Relaxed structures from a DFT study of these cases:
- MoCl5 adsorbed on bare Pt(111)
- the reaction MoCl5 → MoCl4* + Cl* on bare Pt(111)

They can include metastable forms and reference structures, such as a clean host or a free molecule. Learned potentials proposed many of the starting structures, and made any amorphous part.

A slab (Cl5MoPt64, net moment 2.1 μB), relaxed in r2SCAN+rVV10 with the first 32 atoms held:
70
Lattice="11.1024 0 0 -5.5512 9.615 0 0 0 25" pbc="T T F"
Pt 0 1.602 6
Pt 2.776 1.602 6
Pt 5.551 1.602 6
Pt 8.327 1.602 6
Pt -1.388 4.006 6
Pt 1.388 4.006 6
Pt 4.163 4.006 6
Pt 6.939 4.006 6
Pt -2.776 6.41 6
Pt 0 6.41 6
Pt 2.776 6.41 6
Pt 5.551 6.41 6
Pt -4.163 8.814 6
Pt -1.388 8.814 6
Pt 1.388 8.814 6
Pt 4.163 8.814 6
Pt 1.388 0.801 8.266
Pt 4.163 0.801 8.266
Pt 6.939 0.801 8.266
Pt 9.715 0.801 8.266
Pt 0 3.205 8.266
Pt 2.776 3.205 8.266
Pt 5.551 3.205 8.266
Pt 8.327 3.205 8.266
Pt -1.388 5.609 8.266
Pt 1.388 5.609 8.266
Pt 4.163 5.609 8.266
Pt 6.939 5.609 8.266
Pt -2.776 8.012 8.266
Pt 0 8.012 8.266
Pt 2.776 8.012 8.266
Pt 5.551 8.012 8.266
Pt 0.007 0.004 10.478
Pt 4.15 2.396 10.502
Pt 6.93 2.395 10.487
Pt 9.703 2.42 10.528
Pt -0.034 4.782 10.546
Pt 2.753 4.799 10.509
Pt 5.538 4.804 10.487
Pt -1.428 7.195 10.547
Pt 1.352 7.191 10.498
Pt 4.157 7.212 10.481
Pt 6.947 7.193 10.529
Pt -0.018 9.6 10.508
Pt 2.774 9.609 10.48
Pt 1.382 2.429 10.566
Pt 8.325 4.807 10.558
Pt -2.756 9.597 10.566
Pt -0.02 1.541 12.787
Pt 2.757 1.593 12.811
Pt 5.534 1.602 12.779
Pt 8.282 1.553 12.768
Pt 4.153 3.993 12.78
Pt 6.86 3.962 12.756
Pt 0.024 6.423 12.773
Pt 2.785 6.433 12.751
Pt 5.486 6.396 12.769
Pt -4.227 8.828 12.787
Pt 1.413 8.81 12.75
Pt 4.15 8.806 12.789
Pt -1.414 3.94 12.911
Pt 1.415 3.982 12.886
Pt -2.845 6.423 12.911
Pt -1.396 8.851 12.886
Mo -1.036 5.812 14.995
Cl 1.276 4.718 15.138
Cl -0.825 8.361 15.137
Cl -1.717 3.521 15.256
Cl -3.36 6.372 15.256
Cl -0.698 6.007 17.271

A slab (Cl5MoPt64, net moment 2.5 μB), relaxed in r2SCAN+rVV10 with the first 32 atoms held:
70
Lattice="11.1024 0 0 -5.5512 9.615 0 0 0 25" pbc="T T F"
Pt 0 1.602 6
Pt 2.776 1.602 6
Pt 5.551 1.602 6
Pt 8.327 1.602 6
Pt -1.388 4.006 6
Pt 1.388 4.006 6
Pt 4.163 4.006 6
Pt 6.939 4.006 6
Pt -2.776 6.41 6
Pt 0 6.41 6
Pt 2.776 6.41 6
Pt 5.551 6.41 6
Pt -4.163 8.814 6
Pt -1.388 8.814 6
Pt 1.388 8.814 6
Pt 4.163 8.814 6
Pt 1.388 0.801 8.266
Pt 4.163 0.801 8.266
Pt 6.939 0.801 8.266
Pt 9.715 0.801 8.266
Pt 0 3.205 8.266
Pt 2.776 3.205 8.266
Pt 5.551 3.205 8.266
Pt 8.327 3.205 8.266
Pt -1.388 5.609 8.266
Pt 1.388 5.609 8.266
Pt 4.163 5.609 8.266
Pt 6.939 5.609 8.266
Pt -2.776 8.012 8.266
Pt 0 8.012 8.266
Pt 2.776 8.012 8.266
Pt 5.551 8.012 8.266
Pt 0.01 0.005 10.474
Pt 1.391 2.434 10.543
Pt 4.152 2.397 10.493
Pt 6.925 2.396 10.495
Pt 9.715 2.393 10.489
Pt -0.005 4.815 10.506
Pt 5.537 4.799 10.495
Pt 8.315 4.801 10.486
Pt -1.384 7.202 10.506
Pt 4.148 7.195 10.517
Pt 6.93 7.216 10.489
Pt -2.748 9.603 10.544
Pt 2.754 9.61 10.516
Pt 2.75 4.82 10.568
Pt 1.412 7.226 10.589
Pt -0.003 9.587 10.567
Pt 4.202 8.836 12.744
Pt -0.028 1.569 12.792
Pt 2.757 1.591 12.803
Pt 5.518 1.626 12.777
Pt 8.322 1.634 12.766
Pt -1.45 3.982 12.763
Pt 4.167 3.966 12.778
Pt 6.914 3.992 12.79
Pt -2.827 6.367 12.763
Pt -0.062 6.374 12.778
Pt 5.576 6.39 12.767
Pt -4.206 8.806 12.792
Pt 1.319 3.943 12.884
Pt 2.811 6.397 12.916
Pt -1.476 8.785 12.884
Pt 1.395 8.851 12.915
Mo 0.987 6.98 14.998
Cl 0.808 4.44 15.152
Cl -1.302 8.09 15.153
Cl 3.324 6.435 15.256
Cl 1.683 9.277 15.255
Cl 0.662 6.794 17.273

A slab (Cl5MoPt64, net moment 2.5 μB), relaxed in r2SCAN+rVV10 with the first 32 atoms held:
70
Lattice="11.1024 0 0 -5.5512 9.615 0 0 0 25" pbc="T T F"
Pt 0 1.602 6
Pt 2.776 1.602 6
Pt 5.551 1.602 6
Pt 8.327 1.602 6
Pt -1.388 4.006 6
Pt 1.388 4.006 6
Pt 4.163 4.006 6
Pt 6.939 4.006 6
Pt -2.776 6.41 6
Pt 0 6.41 6
Pt 2.776 6.41 6
Pt 5.551 6.41 6
Pt -4.163 8.814 6
Pt -1.388 8.814 6
Pt 1.388 8.814 6
Pt 4.163 8.814 6
Pt 1.388 0.801 8.266
Pt 4.163 0.801 8.266
Pt 6.939 0.801 8.266
Pt 9.715 0.801 8.266
Pt 0 3.205 8.266
Pt 2.776 3.205 8.266
Pt 5.551 3.205 8.266
Pt 8.327 3.205 8.266
Pt -1.388 5.609 8.266
Pt 1.388 5.609 8.266
Pt 4.163 5.609 8.266
Pt 6.939 5.609 8.266
Pt -2.776 8.012 8.266
Pt 0 8.012 8.266
Pt 2.776 8.012 8.266
Pt 5.551 8.012 8.266
Pt 5.57 0.01 10.499
Pt 1.395 2.39 10.482
Pt 4.162 2.419 10.485
Pt 6.958 2.413 10.497
Pt -2.764 4.82 10.497
Pt 0.006 4.799 10.479
Pt 2.781 4.831 10.515
Pt 5.551 4.823 10.493
Pt -4.158 7.22 10.501
Pt -1.381 7.237 10.52
Pt 1.4 7.22 10.508
Pt 5.553 9.598 10.535
Pt 8.363 0.012 10.552
Pt 9.709 2.392 10.552
Pt 4.151 7.227 10.585
Pt -2.733 9.609 10.561
Pt 5.537 1.675 12.729
Pt -0.016 6.371 12.733
Pt 0.065 1.635 12.79
Pt 2.792 1.635 12.802
Pt -1.361 4.044 12.792
Pt 1.396 3.982 12.77
Pt 4.19 4.016 12.788
Pt 6.945 4.065 12.77
Pt -2.757 6.425 12.791
Pt 5.611 6.416 12.788
Pt -4.102 8.829 12.791
Pt 1.389 8.822 12.75
Pt 8.352 1.705 12.864
Pt 2.788 6.36 12.86
Pt -1.318 8.845 12.923
Pt 4.221 8.844 12.945
Mo 2.137 8.833 15.138
Cl 7.803 1.652 15.182
Cl 2.278 6.397 15.188
Cl -0.481 8.823 15.169
Cl 4.518 8.848 15.332
Cl 1.771 8.827 17.413

A slab (Cl5MoPt64, net moment 2.5 μB), relaxed in r2SCAN+rVV10 with the first 32 atoms held:
70
Lattice="11.1024 0 0 -5.5512 9.615 0 0 0 25" pbc="T T F"
Pt 0 1.602 6
Pt 2.776 1.602 6
Pt 5.551 1.602 6
Pt 8.327 1.602 6
Pt -1.388 4.006 6
Pt 1.388 4.006 6
Pt 4.163 4.006 6
Pt 6.939 4.006 6
Pt -2.776 6.41 6
Pt 0 6.41 6
Pt 2.776 6.41 6
Pt 5.551 6.41 6
Pt -4.163 8.814 6
Pt -1.388 8.814 6
Pt 1.388 8.814 6
Pt 4.163 8.814 6
Pt 1.388 0.801 8.266
Pt 4.163 0.801 8.266
Pt 6.939 0.801 8.266
Pt 9.715 0.801 8.266
Pt 0 3.205 8.266
Pt 2.776 3.205 8.266
Pt 5.551 3.205 8.266
Pt 8.327 3.205 8.266
Pt -1.388 5.609 8.266
Pt 1.388 5.609 8.266
Pt 4.163 5.609 8.266
Pt 6.939 5.609 8.266
Pt -2.776 8.012 8.266
Pt 0 8.012 8.266
Pt 2.776 8.012 8.266
Pt 5.551 8.012 8.266
Pt 2.775 0.016 10.485
Pt 5.57 0.008 10.496
Pt -1.381 2.395 10.479
Pt 1.393 2.428 10.515
Pt 4.164 2.419 10.493
Pt 6.951 2.415 10.497
Pt -2.769 4.833 10.519
Pt 0.012 4.816 10.507
Pt 5.557 4.816 10.501
Pt -1.37 7.221 10.498
Pt 4.166 7.194 10.536
Pt -5.544 9.601 10.482
Pt 2.764 4.823 10.585
Pt -4.121 7.206 10.561
Pt 1.425 7.223 10.552
Pt 2.769 9.602 10.553
Pt -1.402 3.967 12.733
Pt -1.401 8.886 12.729
Pt 0.009 1.578 12.77
Pt 2.803 1.613 12.788
Pt 8.355 1.64 12.793
Pt 5.558 1.66 12.769
Pt 4.224 4.012 12.788
Pt 6.958 4.02 12.791
Pt 0.002 6.42 12.751
Pt 5.613 6.424 12.791
Pt -4.146 8.846 12.802
Pt 4.23 8.846 12.79
Pt 1.401 3.956 12.86
Pt -2.706 6.441 12.921
Pt 2.834 6.439 12.942
Pt 1.415 8.916 12.865
Mo 0.744 6.427 15.142
Cl 0.889 3.993 15.188
Cl -1.873 6.418 15.168
Cl 0.861 8.865 15.181
Cl 3.126 6.446 15.329
Cl 0.369 6.428 17.416

A slab (Cl5MoPt64, net moment 3.1 μB), relaxed in r2SCAN+rVV10 with the first 32 atoms held:
70
Lattice="11.1024 0 0 -5.5512 9.615 0 0 0 25" pbc="T T F"
Pt 0 1.602 6
Pt 2.776 1.602 6
Pt 5.551 1.602 6
Pt 8.327 1.602 6
Pt -1.388 4.006 6
Pt 1.388 4.006 6
Pt 4.163 4.006 6
Pt 6.939 4.006 6
Pt -2.776 6.41 6
Pt 0 6.41 6
Pt 2.776 6.41 6
Pt 5.551 6.41 6
Pt -4.163 8.814 6
Pt -1.388 8.814 6
Pt 1.388 8.814 6
Pt 4.163 8.814 6
Pt 1.388 0.801 8.266
Pt 4.163 0.801 8.266
Pt 6.939 0.801 8.266
Pt 9.715 0.801 8.266
Pt 0 3.205 8.266
Pt 2.776 3.205 8.266
Pt 5.551 3.205 8.266
Pt 8.327 3.205 8.266
Pt -1.388 5.609 8.266
Pt 1.388 5.609 8.266
Pt 4.163 5.609 8.266
Pt 6.939 5.609 8.266
Pt -2.776 8.012 8.266
Pt 0 8.012 8.266
Pt 2.776 8.012 8.266
Pt 5.551 8.012 8.266
Pt 2.771 0.003 10.483
Pt 5.57 0.009 10.497
Pt -1.385 2.427 10.52
Pt 1.388 2.398 10.483
Pt 4.171 2.409 10.488
Pt 6.958 2.42 10.503
Pt 0.012 4.818 10.511
Pt 2.793 4.819 10.497
Pt 5.574 4.816 10.503
Pt -4.143 7.203 10.519
Pt -1.373 7.216 10.511
Pt 1.406 7.222 10.539
Pt 5.535 9.606 10.482
Pt -2.739 4.829 10.598
Pt 4.15 7.203 10.558
Pt 2.761 9.609 10.558
Pt 1.445 3.963 12.721
Pt -1.397 8.886 12.721
Pt 0.033 1.579 12.775
Pt 2.801 1.618 12.781
Pt 8.355 1.625 12.8
Pt 5.567 1.652 12.772
Pt 4.213 3.998 12.773
Pt 6.948 4.013 12.804
Pt 0.023 6.423 12.787
Pt 5.583 6.425 12.798
Pt 4.207 8.841 12.815
Pt -4.168 8.854 12.775
Pt -1.341 3.979 12.879
Pt 2.84 6.398 12.874
Pt -2.775 6.463 12.879
Pt 1.408 8.879 12.875
Cl -0.726 4.092 15.209
Cl 2.431 5.913 15.198
Cl -2.375 6.946 15.209
Cl 0.783 8.768 15.199
Mo 0.028 6.43 15.275
Cl 0.037 6.429 17.581

A slab (Cl5MoPt64, net moment 0.1 μB), relaxed in r2SCAN+rVV10 with the first 32 atoms held:
70
Lattice="11.1024 0 0 -5.5512 9.615 0 0 0 25" pbc="T T F"
Pt 0 1.602 6
Pt 2.776 1.602 6
Pt 5.551 1.602 6
Pt 8.327 1.602 6
Pt -1.388 4.006 6
Pt 1.388 4.006 6
Pt 4.163 4.006 6
Pt 6.939 4.006 6
Pt -2.776 6.41 6
Pt 0 6.41 6
Pt 2.776 6.41 6
Pt 5.551 6.41 6
Pt -4.163 8.814 6
Pt -1.388 8.814 6
Pt 1.388 8.814 6
Pt 4.163 8.814 6
Pt 1.388 0.801 8.266
Pt 4.163 0.801 8.266
Pt 6.939 0.801 8.266
Pt 9.715 0.801 8.266
Pt 0 3.205 8.266
Pt 2.776 3.205 8.266
Pt 5.551 3.205 8.266
Pt 8.327 3.205 8.266
Pt -1.388 5.609 8.266
Pt 1.388 5.609 8.266
Pt 4.163 5.609 8.266
Pt 6.939 5.609 8.266
Pt -2.776 8.012 8.266
Pt 0 8.012 8.266
Pt 2.776 8.012 8.266
Pt 5.551 8.012 8.266
Pt -1.361 2.388 10.481
Pt 1.408 2.394 10.481
Pt 4.175 2.394 10.486
Pt 6.957 2.39 10.486
Pt -2.755 4.799 10.486
Pt 0.024 4.833 10.514
Pt 2.788 4.827 10.533
Pt 5.564 4.801 10.499
Pt -4.15 7.206 10.486
Pt 4.153 7.191 10.533
Pt -5.534 9.602 10.481
Pt -2.736 9.592 10.519
Pt 2.765 9.582 10.514
Pt -1.357 7.209 10.553
Pt 0.017 9.589 10.553
Pt 1.38 7.216 10.681
Pt 8.407 1.605 12.74
Pt -1.35 3.935 12.74
Pt 0.063 1.566 12.787
Pt 2.817 1.586 12.78
Pt 5.598 1.619 12.752
Pt 1.456 3.914 12.757
Pt 4.237 3.947 12.787
Pt 6.986 3.979 12.778
Pt -2.767 6.361 12.752
Pt 5.64 6.376 12.788
Pt -4.129 8.786 12.781
Pt 4.277 8.801 12.758
Pt 0.072 6.32 12.947
Pt 2.925 6.324 12.915
Pt -1.38 8.809 12.874
Pt 1.502 8.797 12.948
Cl 7.458 0.064 15.199
Cl -0.488 5.526 15.197
Cl -1.392 8.813 15.24
Cl 2.841 6.369 15.273
Mo 0.72 7.596 15.297
Cl 0.726 7.589 17.589

A slab (Cl5MoPt64, net moment 0.1 μB), relaxed in r2SCAN+rVV10 with the first 32 atoms held:
70
Lattice="11.1024 0 0 -5.5512 9.615 0 0 0 25" pbc="T T F"
Pt 0 1.602 6
Pt 2.776 1.602 6
Pt 5.551 1.602 6
Pt 8.327 1.602 6
Pt -1.388 4.006 6
Pt 1.388 4.006 6
Pt 4.163 4.006 6
Pt 6.939 4.006 6
Pt -2.776 6.41 6
Pt 0 6.41 6
Pt 2.776 6.41 6
Pt 5.551 6.41 6
Pt -4.163 8.814 6
Pt -1.388 8.814 6
Pt 1.388 8.814 6
Pt 4.163 8.814 6
Pt 1.388 0.801 8.266
Pt 4.163 0.801 8.266
Pt 6.939 0.801 8.266
Pt 9.715 0.801 8.266
Pt 0 3.205 8.266
Pt 2.776 3.205 8.266
Pt 5.551 3.205 8.266
Pt 8.327 3.205 8.266
Pt -1.388 5.609 8.266
Pt 1.388 5.609 8.266
Pt 4.163 5.609 8.266
Pt 6.939 5.609 8.266
Pt -2.776 8.012 8.266
Pt 0 8.012 8.266
Pt 2.776 8.012 8.266
Pt 5.551 8.012 8.266
Pt 2.779 0 10.502
Pt 8.321 0.022 10.507
Pt 1.383 2.412 10.486
Pt 4.188 2.409 10.532
Pt 9.691 2.395 10.532
Pt -2.787 4.828 10.539
Pt 0 4.807 10.479
Pt 2.8 4.797 10.517
Pt -4.163 7.217 10.498
Pt -1.374 7.223 10.495
Pt 1.395 7.22 10.482
Pt 4.157 7.214 10.485
Pt -5.53 9.608 10.541
Pt 5.533 0.021 10.564
Pt 6.952 2.421 10.575
Pt 5.557 4.788 10.56
Pt 2.751 1.625 12.737
Pt -2.747 6.345 12.743
Pt 5.526 6.439 12.748
Pt 0.021 1.652 12.802
Pt -1.325 4.006 12.785
Pt 1.373 4.024 12.789
Pt 0.041 6.393 12.766
Pt 2.765 6.424 12.797
Pt 1.433 8.766 12.784
Pt 4.138 8.789 12.784
Pt -4.258 8.878 12.793
Pt -1.289 8.856 12.791
Pt 5.554 1.574 12.893
Pt 8.408 1.572 12.889
Pt 6.96 4.006 12.916
Pt 4.102 4.051 12.873
Cl -2.772 8.052 14.583
Mo 6.014 2.411 15.112
Cl 8.193 1.314 15.257
Cl 3.98 3.731 15.252
Cl 7.185 4.442 15.368
Cl 5.218 1.016 16.713
